Relaxed structures from a DFT study of the intrinsic stacking fault on (111) in a random zinc-blende Ga0.5Al0.5P alloy

They can include metastable forms and reference structures, such as a clean host or a free molecule. Learned potentials proposed many of the starting structures, and made any amorphous part.

The alloy (36 Al, 36 Ga and 72 P atoms), relaxed in r2SCAN:
144
Lattice="11.5957 -6.6948 0 0 13.3896 0 0 -2.2316 18.9639" pbc="T T T"
Ga 9.661 -5.577 0.392
Ga 3.869 -2.233 0.393
Ga 7.727 -2.237 0.394
Al 11.594 -2.234 0.391
Ga 1.93 1.115 0.39
Al 5.798 1.11 0.391
Al 9.66 1.112 0.39
Al 3.871 4.463 0.39
Ga 7.729 4.469 0.391
Al 11.594 4.465 0.389
Al 1.937 7.813 0.389
Ga 5.802 7.813 0.393
P 9.662 -5.576 2.757
P 3.867 -2.23 2.759
P 7.731 -2.231 2.759
P 11.595 -2.231 2.759
P 1.931 1.12 2.757
P 5.797 1.113 2.759
P 9.663 1.115 2.758
P 3.866 4.465 2.759
P 7.729 4.465 2.758
P 1.936 7.814 2.758
P 5.8 7.813 2.757
P 0 11.159 2.759
Ga 7.731 -4.46 3.54
Ga 11.592 -4.462 3.545
Al 1.932 -1.111 3.547
Ga 5.8 -1.119 3.548
Ga 9.661 -1.118 3.549
Al 3.867 2.232 3.549
Al 7.729 2.23 3.547
Al 1.933 5.582 3.55
Ga 5.799 5.583 3.545
Al 9.663 5.581 3.547
Al 0 8.924 3.55
Ga 3.871 8.929 3.542
P 7.73 -4.464 5.909
P 1.935 -1.117 5.915
P 5.799 -1.115 5.914
P 9.661 -1.116 5.913
P 0 2.228 5.912
P 3.865 2.229 5.917
P 7.73 2.233 5.914
P 1.927 5.577 5.917
P 5.797 5.575 5.912
P 9.665 5.575 5.915
P -0.001 8.926 5.918
P 3.866 8.926 5.91
Al 5.797 -3.347 6.699
Al 9.664 -3.349 6.699
Ga 0.003 -0.002 6.702
Ga 3.866 -0.001 6.705
Ga 7.731 0.004 6.699
Ga 11.589 0.001 6.705
Al 1.932 3.344 6.704
Ga 5.798 3.344 6.702
Ga 9.662 3.343 6.706
Al 3.861 6.692 6.7
Al 7.732 6.692 6.699
Al 1.934 10.041 6.706
P 5.797 -3.343 9.068
P 9.665 -3.345 9.068
P 0.002 -0.001 9.069
P 3.865 -0.001 9.07
P 7.731 0.002 9.066
P 1.93 3.345 9.071
P 5.793 3.348 9.067
P 9.665 3.346 9.07
P 0 6.696 9.07
P 3.862 6.696 9.069
P 7.73 6.698 9.068
P 1.936 10.04 9.072
Al 9.668 -5.577 9.864
Ga 3.863 -2.23 9.867
Al 7.731 -2.227 9.863
Ga 1.934 1.113 9.864
Al 5.797 1.116 9.863
Ga 9.664 1.112 9.861
Ga 0.003 4.468 9.865
Ga 3.859 4.463 9.859
Al 7.728 4.463 9.859
Ga 1.929 7.81 9.866
Al 5.793 7.814 9.866
Al 0.005 11.157 9.864
P 9.672 -5.58 12.24
P 3.861 -2.232 12.242
P 7.728 -2.23 12.24
P 1.934 1.111 12.24
P 5.796 1.11 12.24
P 9.661 1.113 12.237
P 0.001 4.468 12.238
P 3.866 4.464 12.235
P 7.729 4.461 12.236
P 1.928 7.815 12.24
P 5.798 7.818 12.24
P 0.003 11.159 12.241
Ga 5.793 -3.339 13.036
Al 9.664 -3.347 13.032
Ga 0.008 -0.003 13.043
Ga 3.863 -0.004 13.039
Ga 7.729 -0.001 13.038
Ga 11.594 0.005 13.034
Al 1.935 3.347 13.029
Al 5.796 3.343 13.033
Al 9.666 3.348 13.033
Al 3.862 6.697 13.031
Al 7.734 6.697 13.031
Ga 1.93 10.044 13.038
P 9.667 -3.351 15.408
P 5.793 -3.347 15.41
P 0.004 0 15.416
P 3.863 0 15.413
P 7.728 0.002 15.411
P 1.938 3.343 15.408
P 5.796 3.349 15.41
P 9.666 3.352 15.41
P 0.001 6.695 15.409
P 3.862 6.691 15.408
P 7.734 6.696 15.409
P 1.929 10.041 15.411
Ga 9.666 -5.583 16.206
Al 3.86 -2.233 16.199
Al 7.73 -2.235 16.194
Ga 1.935 1.115 16.203
Ga 5.794 1.119 16.201
Al 9.664 1.121 16.195
Al 0.006 4.46 16.195
Ga 3.865 4.461 16.205
Al 7.732 4.465 16.198
Ga 1.933 7.81 16.201
Al 5.797 7.809 16.196
Ga 0.002 11.161 16.205
P 9.66 -5.581 18.569
P 3.862 -2.233 18.567
P 7.729 -2.238 18.563
P 1.934 1.114 18.568
P 5.801 1.113 18.567
P 9.661 1.116 18.565
P 0.002 4.463 18.564
P 3.869 4.464 18.569
P 7.731 4.465 18.566
P 11.594 4.466 18.568
P 1.934 7.814 18.566
P 5.798 7.81 18.566

The alloy (36 Al, 36 Ga and 72 P atoms), relaxed in r2SCAN:
144
Lattice="11.5957 -6.6948 0 0 13.3896 0 1.9326 1.1158 18.9639" pbc="T T T"
Ga 7.728 -2.237 0.394
Al 11.594 -2.234 0.391
Ga 1.93 1.115 0.391
Al 5.799 1.11 0.392
Al 9.661 1.113 0.39
Al 3.871 4.464 0.39
Ga 7.729 4.47 0.391
Al 11.594 4.466 0.389
Al 1.937 7.814 0.389
Ga 5.802 7.813 0.394
Ga 9.661 7.813 0.392
Ga 3.87 11.157 0.393
P 7.73 -2.233 2.758
P 11.593 -2.233 2.759
P 1.93 1.118 2.757
P 5.795 1.111 2.759
P 9.662 1.113 2.758
P 3.865 4.463 2.759
P 7.728 4.463 2.758
P 11.595 4.462 2.758
P 1.935 7.812 2.758
P 5.799 7.811 2.757
P 9.661 7.812 2.757
P 3.866 11.158 2.759
Ga 11.591 -4.463 3.545
Ga 5.799 -1.12 3.547
Ga 9.66 -1.119 3.548
Al 3.866 2.23 3.549
Al 7.728 2.228 3.547
Al 11.595 2.228 3.55
Al 1.932 5.58 3.55
Ga 5.798 5.581 3.546
Al 9.662 5.58 3.547
Ga 3.871 8.927 3.542
Ga 7.73 8.928 3.54
Al 1.931 12.277 3.546
P 11.598 -4.465 5.912
P 5.8 -1.113 5.913
P 9.662 -1.114 5.913
P 3.866 2.231 5.917
P 7.73 2.235 5.915
P 11.595 2.233 5.918
P 1.928 5.579 5.916
P 5.798 5.577 5.912
P 9.666 5.576 5.915
P 3.867 8.927 5.91
P 7.731 8.927 5.909
P 1.936 12.275 5.914
Al 9.665 -3.348 6.698
Ga 3.867 0.001 6.705
Ga 7.732 0.006 6.699
Ga 11.589 0.003 6.705
Al 1.933 3.346 6.705
Ga 5.798 3.346 6.704
Ga 9.662 3.344 6.706
Al 3.862 6.693 6.7
Al 7.733 6.693 6.7
Ga 11.599 6.694 6.702
Al 1.935 10.042 6.704
Al 5.798 10.044 6.699
P 9.665 -3.346 9.066
P 3.865 -0.001 9.07
P 7.729 0.002 9.066
P 11.594 0 9.069
P 1.931 3.345 9.072
P 5.792 3.349 9.07
P 9.662 3.347 9.071
P 3.862 6.692 9.069
P 7.729 6.695 9.068
P 11.599 6.693 9.069
P 1.935 10.039 9.071
P 5.797 10.045 9.069
Al 7.733 -2.227 9.862
Ga 11.6 -2.23 9.864
Ga 1.935 1.116 9.864
Al 5.796 1.118 9.862
Ga 9.662 1.115 9.86
Ga 3.859 4.46 9.867
Al 7.726 4.46 9.864
Al 11.599 4.458 9.864
Ga 1.931 7.809 9.863
Al 5.793 7.811 9.865
Al 9.667 7.812 9.861
Ga 3.861 11.16 9.866
P 7.732 -2.223 12.238
P 11.603 -2.232 12.238
P 1.935 1.115 12.239
P 5.794 1.116 12.24
P 9.66 1.115 12.236
P 3.866 4.46 12.241
P 7.726 4.457 12.241
P 11.592 4.459 12.24
P 1.933 7.815 12.237
P 5.799 7.812 12.24
P 9.665 7.809 12.237
P 3.862 11.163 12.241
Al 9.668 -3.345 13.03
Ga 3.862 0.002 13.038
Ga 7.726 0.008 13.036
Al 11.597 0.001 13.028
Ga 1.938 3.343 13.036
Ga 5.794 3.343 13.043
Ga 9.658 3.343 13.037
Al 3.866 6.695 13.032
Al 7.73 6.69 13.034
Al 11.599 6.693 13.035
Ga 1.933 10.046 13.036
Al 5.797 10.047 13.032
P 9.667 -3.346 15.408
P 3.861 0 15.411
P 7.726 0.001 15.41
P 11.599 -0.003 15.405
P 1.937 3.348 15.411
P 5.795 3.349 15.415
P 9.66 3.349 15.41
P 3.87 6.691 15.41
P 7.731 6.696 15.411
P 11.6 6.7 15.411
P 1.935 10.042 15.411
P 5.796 10.04 15.41
Al 7.731 -2.232 16.196
Ga 11.6 -2.234 16.204
Ga 1.936 1.121 16.205
Al 5.793 1.115 16.198
Al 9.663 1.112 16.194
Ga 3.866 4.463 16.204
Ga 7.727 4.466 16.202
Al 11.596 4.468 16.194
Al 1.938 7.807 16.196
Ga 5.799 7.809 16.205
Al 9.666 7.813 16.199
Ga 3.866 11.159 16.201
P 7.731 -2.232 18.566
P 11.594 -2.233 18.568
P 1.931 1.12 18.568
P 5.796 1.115 18.566
P 9.662 1.11 18.563
P 3.867 4.462 18.569
P 7.734 4.461 18.567
P 11.594 4.464 18.564
P 1.935 7.811 18.565
P 5.803 7.812 18.568
P 9.664 7.814 18.567
P 3.867 11.162 18.567

The alloy (36 Al, 36 Ga and 72 P atoms), relaxed in r2SCAN:
144
Lattice="11.5957 -6.6948 0 0 13.3896 0 -1.9326 1.1158 18.964" pbc="T T T"
Ga 9.66 -5.577 0.392
Ga 3.869 -2.232 0.393
Ga 7.727 -2.236 0.394
Ga 1.93 1.115 0.391
Al 5.798 1.11 0.391
Al 9.66 1.113 0.39
Al -0.002 4.461 0.391
Al 3.87 4.464 0.39
Ga 7.728 4.469 0.391
Al 1.937 7.814 0.389
Ga 5.802 7.813 0.394
Al -0.002 11.16 0.389
P 9.663 -5.578 2.758
P 3.868 -2.232 2.758
P 7.732 -2.233 2.759
P 1.932 1.119 2.757
P 5.798 1.112 2.759
P 9.664 1.113 2.758
P 0 4.462 2.759
P 3.868 4.463 2.759
P 7.73 4.463 2.758
P 1.937 7.812 2.758
P 5.801 7.811 2.757
P 0.001 11.157 2.758
Ga 7.731 -4.461 3.54
Al 1.933 -1.113 3.546
Ga 5.801 -1.12 3.547
Ga 9.662 -1.119 3.549
Ga -0.003 2.231 3.545
Al 3.868 2.23 3.549
Al 7.729 2.228 3.547
Al 1.933 5.58 3.55
Ga 5.8 5.581 3.545
Al 9.664 5.58 3.547
Al 0.001 8.923 3.549
Ga 3.872 8.927 3.542
P 7.73 -4.462 5.909
P 1.934 -1.115 5.914
P 5.798 -1.113 5.913
P 9.66 -1.115 5.913
P 0 2.23 5.913
P 3.864 2.231 5.917
P 7.729 2.234 5.915
P 1.926 5.578 5.916
P 5.797 5.577 5.912
P 9.664 5.577 5.915
P -0.003 8.927 5.917
P 3.865 8.927 5.91
Al 5.797 -3.345 6.698
Al 9.664 -3.348 6.7
Ga 0.002 0 6.703
Ga 3.866 0.001 6.703
Ga 7.73 0.005 6.699
Al 1.931 3.346 6.706
Ga 5.797 3.346 6.703
Ga 9.661 3.344 6.705
Ga -0.008 6.697 6.705
Al 3.861 6.693 6.699
Al 7.731 6.693 6.7
Al 1.933 10.042 6.704
P 5.799 -3.345 9.067
P 9.667 -3.346 9.068
P 0.003 -0.001 9.07
P 3.865 0 9.069
P 7.731 0.001 9.066
P 1.931 3.345 9.073
P 5.793 3.349 9.069
P 9.664 3.347 9.07
P -0.001 6.692 9.069
P 3.864 6.691 9.068
P 7.732 6.696 9.069
P 1.934 10.04 9.07
Al 9.67 -5.576 9.865
Ga 3.863 -2.229 9.862
Al 7.735 -2.23 9.864
Ga 1.934 1.115 9.865
Al 5.796 1.118 9.861
Ga 9.665 1.116 9.859
Ga 0.003 4.463 9.868
Ga 3.86 4.46 9.866
Al 7.728 4.461 9.863
Ga 1.931 7.807 9.859
Al 5.795 7.811 9.864
Al 0.002 11.157 9.865
P 9.668 -5.577 12.242
P 3.865 -2.227 12.237
P 7.74 -2.231 12.239
P 1.929 1.114 12.24
P 5.794 1.116 12.238
P 9.663 1.119 12.236
P 0.002 4.461 12.241
P 3.863 4.459 12.24
P 7.727 4.459 12.24
P 1.933 7.812 12.235
P 5.799 7.81 12.239
P -0.006 11.163 12.241
Al 5.802 -3.343 13.03
Ga 9.671 -3.349 13.043
Ga 0 0.003 13.042
Ga 3.86 0.004 13.033
Al 7.731 0.002 13.032
Ga 1.933 3.343 13.036
Ga 5.792 3.344 13.038
Ga 9.661 3.349 13.038
Al 0.002 6.696 13.03
Al 3.863 6.693 13.031
Al 7.735 6.694 13.035
Al 1.928 10.046 13.03
P 5.801 -3.345 15.408
P 9.668 -3.346 15.416
P 3.86 0 15.408
P 7.734 -0.003 15.408
P 1.931 3.348 15.411
P 5.793 3.349 15.411
P 9.664 3.346 15.412
P 0.005 6.692 15.408
P 3.864 6.696 15.409
P 7.734 6.701 15.411
P 1.931 10.039 15.408
P -0.004 13.39 15.414
Ga 9.665 -5.574 16.206
Ga 7.733 -2.234 16.206
Al 1.928 1.116 16.198
Al 5.796 1.112 16.193
Al 9.668 1.112 16.197
Ga 0.003 4.463 16.203
Ga 3.86 4.467 16.201
Al 7.729 4.469 16.195
Ga 1.933 7.808 16.205
Al 5.799 7.813 16.198
Ga 0.001 11.158 16.201
Al 3.865 11.157 16.196
P 9.661 -5.575 18.569
P 3.865 -2.232 18.566
P 7.727 -2.233 18.569
P 1.93 1.115 18.566
P 5.795 1.11 18.562
P 9.665 1.117 18.565
P 0.001 4.462 18.568
P 3.867 4.461 18.567
P 7.727 4.464 18.564
P 1.936 7.812 18.569
P 5.798 7.814 18.566
P 0.001 11.162 18.566

The alloy (36 Al, 36 Ga and 72 P atoms), relaxed in r2SCAN:
144
Lattice="11.5957 -6.6948 0 0 13.3896 0 1.9326 1.1158 18.9641" pbc="T T T"
Ga 7.726 -2.238 0.4
Al 11.591 -2.236 0.389
Ga 1.929 1.114 0.396
Al 5.798 1.108 0.389
Al 9.66 1.113 0.389
Al 3.871 4.462 0.388
Ga 7.73 4.469 0.397
Al 11.596 4.468 0.386
Al 1.938 7.815 0.386
Ga 5.802 7.813 0.401
Ga 9.661 7.813 0.399
Ga 3.87 11.159 0.4
P 7.731 -2.232 2.763
P 11.594 -2.232 2.758
P 1.931 1.119 2.76
P 5.797 1.112 2.757
P 9.664 1.114 2.757
P 3.867 4.464 2.759
P 7.73 4.464 2.763
P 11.597 4.464 2.756
P 1.936 7.813 2.756
P 5.801 7.811 2.763
P 9.662 7.813 2.762
P 3.868 11.159 2.764
Ga 11.592 -4.461 3.547
Ga 9.662 -1.117 3.55
Al 3.868 2.231 3.549
Al 7.729 2.227 3.547
Al 11.597 2.229 3.549
Al 1.932 5.581 3.549
Ga 5.799 5.581 3.549
Al 9.665 5.58 3.55
Ga 3.87 8.927 3.545
Ga 7.731 8.929 3.545
Al 1.932 12.277 3.548
Ga 5.8 -1.118 3.551
P 11.595 -4.466 5.914
P 5.798 -1.114 5.916
P 9.66 -1.115 5.914
P 3.865 2.231 5.917
P 7.73 2.234 5.915
P 11.594 2.231 5.917
P 1.926 5.577 5.917
P 5.797 5.576 5.916
P 9.665 5.576 5.918
P 3.865 8.925 5.912
P 7.729 8.926 5.913
P 1.934 12.274 5.916
Al 9.663 -3.348 6.701
Ga 3.866 0.001 6.706
Ga 7.731 0.006 6.701
Ga 11.588 0.002 6.706
Al 1.932 3.345 6.706
Ga 5.798 3.344 6.704
Ga 9.662 3.343 6.706
Al 3.86 6.692 6.703
Al 7.732 6.692 6.703
Ga 11.599 6.694 6.705
Al 1.933 10.041 6.705
Al 5.796 10.044 6.701
P 9.665 -3.344 9.07
P 3.866 0.001 9.072
P 7.732 0.004 9.068
P 11.596 0 9.072
P 1.932 3.347 9.073
P 9.667 3.348 9.071
P 5.795 3.351 9.07
P 3.863 6.693 9.072
P 7.732 6.697 9.072
P 11.601 6.695 9.072
P 1.938 10.039 9.072
P 5.797 10.045 9.07
Al 7.731 -2.227 9.859
Ga 11.599 -2.23 9.861
Ga 1.935 1.116 9.861
Al 5.799 1.119 9.857
Ga 9.666 1.117 9.856
Ga 3.861 4.461 9.86
Al 7.73 4.461 9.858
Al 11.604 4.461 9.859
Ga 1.93 7.808 9.859
Al 5.795 7.812 9.862
Al 9.67 7.814 9.861
Ga 3.864 11.163 9.862
P 7.726 -2.228 12.226
P 11.593 -2.233 12.226
P 1.933 1.114 12.226
P 5.796 1.118 12.225
P 9.662 1.116 12.223
P 3.864 4.46 12.226
P 7.731 4.461 12.227
P 11.599 4.466 12.226
P 1.931 7.808 12.225
P 5.797 7.808 12.229
P 9.666 7.81 12.228
P 3.865 11.162 12.227
Ga 11.602 -4.463 13.02
Ga 5.792 -1.11 13.021
Al 9.661 -1.116 13.021
Ga 3.862 2.23 13.02
Ga 7.73 2.23 13.02
Ga 11.595 2.233 13.013
Al 1.93 5.573 13.019
Al 5.797 5.573 13.023
Al 9.665 5.576 13.025
Al 3.864 8.929 13.02
Al 7.73 8.929 13.023
Ga 1.937 12.277 13.022
P 11.595 -4.465 15.396
P 5.798 -1.114 15.395
P 9.665 -1.12 15.396
P 3.862 2.235 15.395
P 7.729 2.232 15.395
P 11.6 2.232 15.39
P 1.933 5.575 15.396
P 5.793 5.576 15.4
P 9.661 5.577 15.399
P 3.868 8.929 15.397
P 7.728 8.923 15.399
P 1.936 12.279 15.397
Al 7.729 -2.235 16.191
Ga 11.599 -2.238 16.197
Ga 1.934 1.123 16.192
Al 5.792 1.118 16.188
Al 9.666 1.114 16.185
Ga 3.862 4.46 16.198
Ga 7.727 4.463 16.197
Al 11.596 4.464 16.188
Al 1.936 7.809 16.189
Ga 5.797 7.808 16.198
Al 9.661 7.809 16.193
Ga 3.868 11.163 16.193
P 7.729 -2.233 18.571
P 11.589 -2.236 18.57
P 1.929 1.123 18.567
P 5.793 1.114 18.566
P 9.663 1.107 18.563
P 3.865 4.459 18.571
P 7.736 4.461 18.57
P 11.594 4.465 18.566
P 1.935 7.811 18.565
P 5.805 7.812 18.57
P 9.664 7.813 18.571
P 3.87 11.165 18.567

The alloy (36 Al, 36 Ga and 72 P atoms), relaxed in r2SCAN:
144
Lattice="11.5957 -6.6948 0 0 13.3896 0 -1.9326 1.1158 18.9642" pbc="T T T"
Ga 9.659 -5.576 0.398
Ga 3.87 -2.231 0.399
Ga 7.726 -2.237 0.4
Ga 1.929 1.114 0.397
Al 5.798 1.108 0.388
Al 9.66 1.112 0.388
Al -0.005 4.46 0.389
Al 3.87 4.463 0.388
Ga 7.728 4.469 0.398
Al 1.938 7.814 0.387
Ga 5.801 7.813 0.401
Al 0 11.161 0.385
P 9.661 -5.577 2.762
P 3.867 -2.231 2.763
P 7.73 -2.232 2.764
P 1.93 1.12 2.761
P 5.797 1.112 2.756
P 9.663 1.113 2.757
P -0.002 4.463 2.758
P 3.866 4.464 2.758
P 7.729 4.464 2.764
P 1.936 7.812 2.756
P 5.799 7.811 2.762
P 0 11.158 2.756
Ga 7.73 -4.46 3.545
Al 1.931 -1.113 3.548
Ga -0.004 2.233 3.547
Al 3.868 2.231 3.549
Al 7.728 2.227 3.547
Al 1.932 5.581 3.55
Ga 5.798 5.581 3.549
Al 9.664 5.58 3.549
Al 0 8.924 3.549
Ga 3.87 8.927 3.545
Ga 5.8 -1.118 3.55
Ga 9.661 -1.118 3.55
P 7.732 -4.464 5.913
P 1.936 -1.116 5.916
P 5.8 -1.114 5.916
P 9.662 -1.115 5.915
P 0.001 2.229 5.914
P 3.867 2.231 5.917
P 7.732 2.234 5.914
P 1.928 5.577 5.917
P 5.798 5.576 5.916
P 9.668 5.576 5.917
P 0.001 8.926 5.917
P 3.867 8.925 5.913
Al 5.797 -3.346 6.701
Al 9.665 -3.348 6.702
Ga 0.004 -0.001 6.705
Ga 3.867 0.001 6.705
Ga 7.732 0.006 6.701
Al 1.933 3.345 6.705
Ga 5.799 3.344 6.704
Ga 9.664 3.343 6.706
Ga -0.006 6.697 6.706
Al 3.861 6.692 6.703
Al 7.733 6.692 6.703
Al 1.935 10.041 6.706
P 5.796 -3.344 9.07
P 9.663 -3.344 9.07
P 0.002 0 9.072
P 3.864 0.001 9.071
P 7.731 0.004 9.068
P 1.93 3.346 9.073
P 9.665 3.348 9.071
P 5.793 3.351 9.07
P -0.002 6.694 9.072
P 3.861 6.694 9.072
P 7.73 6.698 9.072
P 1.936 10.039 9.072
Al 9.668 -5.575 9.861
Ga 3.862 -2.227 9.861
Al 7.73 -2.227 9.859
Ga 1.933 1.116 9.86
Al 5.797 1.119 9.855
Ga 9.665 1.117 9.856
Ga 0.002 4.464 9.861
Ga 3.859 4.461 9.86
Al 7.729 4.462 9.858
Ga 1.929 7.809 9.86
Al 5.793 7.812 9.862
Al 0.006 11.155 9.86
P 9.666 -5.58 12.229
P 3.866 -2.228 12.226
P 7.728 -2.228 12.227
P 1.933 1.114 12.225
P 5.797 1.117 12.224
P 9.666 1.116 12.223
P -0.002 4.462 12.227
P 3.864 4.461 12.226
P 7.734 4.462 12.226
P 1.931 7.808 12.225
P 5.799 7.81 12.229
P 0.003 11.159 12.227
Al 7.733 -4.459 13.025
Ga 1.934 -1.115 13.018
Ga 5.795 -1.111 13.021
Al 9.661 -1.117 13.022
Ga 0.003 2.232 13.02
Ga 3.864 2.23 13.018
Ga 7.732 2.229 13.016
Al 1.93 5.575 13.019
Al 5.797 5.573 13.022
Al 9.669 5.578 13.027
Ga 0.002 8.929 13.019
Al 3.862 8.928 13.02
P 7.73 -4.464 15.401
P 1.934 -1.114 15.394
P 5.799 -1.119 15.395
P 9.664 -1.119 15.398
P -0.002 2.235 15.396
P 3.862 2.233 15.393
P 7.735 2.232 15.392
P 1.928 5.578 15.398
P 5.794 5.577 15.398
P 9.667 5.583 15.402
P 0.004 8.927 15.394
P 3.862 8.924 15.396
Ga 9.666 -5.571 16.198
Ga 7.731 -2.235 16.197
Al 1.927 1.117 16.188
Al 5.8 1.116 16.182
Al 9.667 1.114 16.188
Ga -0.002 4.46 16.197
Ga 3.86 4.464 16.196
Al 7.73 4.464 16.191
Ga 1.932 7.81 16.195
Al 5.795 7.809 16.194
Ga 0.006 11.16 16.192
Al 3.864 11.155 16.19
P 9.66 -5.572 18.571
P 7.723 -2.234 18.571
P 1.927 1.114 18.566
P 5.797 1.107 18.561
P 9.666 1.117 18.565
P 0 4.459 18.571
P 3.87 4.461 18.57
P 7.726 4.465 18.568
P 1.939 7.813 18.568
P 5.797 7.813 18.571
P 0.006 11.163 18.566
P 3.865 11.157 18.57

The alloy (36 Al, 36 Ga and 72 P atoms), relaxed in r2SCAN:
144
Lattice="11.5957 -6.6948 0 0 13.3896 0 0 -2.2316 18.9622" pbc="T T T"
Ga 9.661 -5.577 0.397
Ga 3.87 -2.232 0.4
Ga 7.727 -2.239 0.4
Al 11.593 -2.236 0.392
Ga 1.929 1.115 0.397
Al 5.797 1.11 0.39
Al 9.659 1.112 0.391
Al 3.871 4.462 0.388
Ga 7.727 4.469 0.4
Al 11.595 4.467 0.388
Al 1.938 7.813 0.389
Ga 5.802 7.812 0.402
P 9.662 -5.578 2.761
P 3.868 -2.231 2.764
P 7.73 -2.233 2.763
P 11.594 -2.233 2.76
P 1.931 1.119 2.761
P 5.797 1.111 2.758
P 9.663 1.113 2.76
P 3.866 4.463 2.759
P 7.729 4.463 2.764
P 1.936 7.812 2.758
P 5.8 7.81 2.763
P 0 11.157 2.758
Ga 7.731 -4.461 3.545
Ga 11.591 -4.463 3.548
Al 1.931 -1.113 3.549
Al 3.868 2.231 3.55
Al 7.728 2.227 3.549
Ga 5.798 5.581 3.55
Al 9.664 5.58 3.549
Ga 3.87 8.927 3.546
Ga 5.8 -1.119 3.551
Ga 9.661 -1.118 3.551
Al 1.933 5.58 3.55
Al 0 8.923 3.55
P 7.73 -4.461 5.913
P 1.935 -1.113 5.916
P 5.799 -1.111 5.916
P 9.661 -1.113 5.916
P 0 2.231 5.914
P 3.866 2.232 5.917
P 7.731 2.235 5.917
P 1.927 5.579 5.918
P 5.797 5.578 5.916
P 9.666 5.578 5.917
P -0.001 8.928 5.919
P 3.866 8.928 5.913
Al 5.797 -3.344 6.701
Al 9.664 -3.347 6.701
Ga 0.004 0.001 6.705
Ga 3.866 0.002 6.706
Ga 7.731 0.007 6.703
Ga 11.589 0.003 6.708
Al 1.932 3.346 6.706
Ga 5.798 3.346 6.704
Ga 9.663 3.345 6.707
Al 3.861 6.693 6.703
Al 7.733 6.694 6.702
Al 1.934 10.043 6.706
P 5.796 -3.346 9.07
P 9.665 -3.345 9.07
P 0.004 -0.002 9.071
P 3.865 -0.001 9.072
P 7.732 0.002 9.07
P 11.594 -0.002 9.073
P 1.931 3.344 9.073
P 5.794 3.348 9.07
P 9.665 3.346 9.071
P 3.862 6.691 9.072
P 7.731 6.696 9.071
P 1.937 10.037 9.072
Al 9.669 -5.577 9.859
Ga 3.863 -2.229 9.861
Al 7.73 -2.229 9.859
Ga 1.934 1.115 9.861
Al 5.797 1.117 9.857
Ga 9.665 1.116 9.858
Ga 0.003 4.463 9.861
Ga 3.86 4.46 9.859
Al 7.729 4.461 9.857
Ga 1.929 7.807 9.859
Al 5.794 7.811 9.86
Al 0.007 11.154 9.859
P 9.667 -5.579 12.226
P 3.864 -2.227 12.226
P 7.726 -2.226 12.226
P 1.935 1.115 12.226
P 5.796 1.118 12.226
P 9.664 1.119 12.225
P -0.001 4.463 12.226
P 3.865 4.46 12.225
P 7.734 4.463 12.225
P 1.93 7.81 12.225
P 5.798 7.811 12.227
P 0.002 11.159 12.226
Al 7.733 -4.46 13.021
Ga 1.932 -1.113 13.019
Ga 5.792 -1.108 13.02
Al 9.661 -1.114 13.018
Ga 0.006 2.228 13.019
Ga 3.864 2.229 13.02
Ga 7.729 2.23 13.019
Al 1.933 5.576 13.017
Al 5.798 5.574 13.02
Al 9.668 5.579 13.024
Ga 0.001 8.93 13.019
Al 3.861 8.929 13.018
P 7.733 -4.467 15.397
P 1.93 -1.113 15.395
P 5.793 -1.113 15.395
P 9.667 -1.115 15.395
P 0.003 2.229 15.396
P 3.86 2.232 15.396
P 7.728 2.232 15.395
P 1.937 5.579 15.396
P 5.796 5.575 15.397
P 9.665 5.577 15.399
P 0.002 8.93 15.396
P 3.864 8.928 15.395
Ga 9.668 -5.583 16.196
Al 3.858 -2.23 16.189
Al 7.731 -2.232 16.186
Ga 1.931 1.112 16.191
Ga 5.795 1.119 16.189
Al 9.661 1.118 16.188
Al 0.004 4.462 16.189
Ga 3.867 4.461 16.195
Al 7.729 4.462 16.191
Ga 1.933 7.813 16.193
Al 5.796 7.807 16.19
Ga 0.003 11.163 16.193
P 9.659 -5.582 18.57
P 3.86 -2.233 18.567
P 7.729 -2.24 18.564
P 1.933 1.112 18.566
P 5.803 1.114 18.565
P 9.658 1.118 18.567
P 0.002 4.462 18.566
P 3.872 4.465 18.568
P 7.73 4.464 18.57
P 11.594 4.469 18.567
P 1.936 7.815 18.567
P 5.797 7.808 18.57
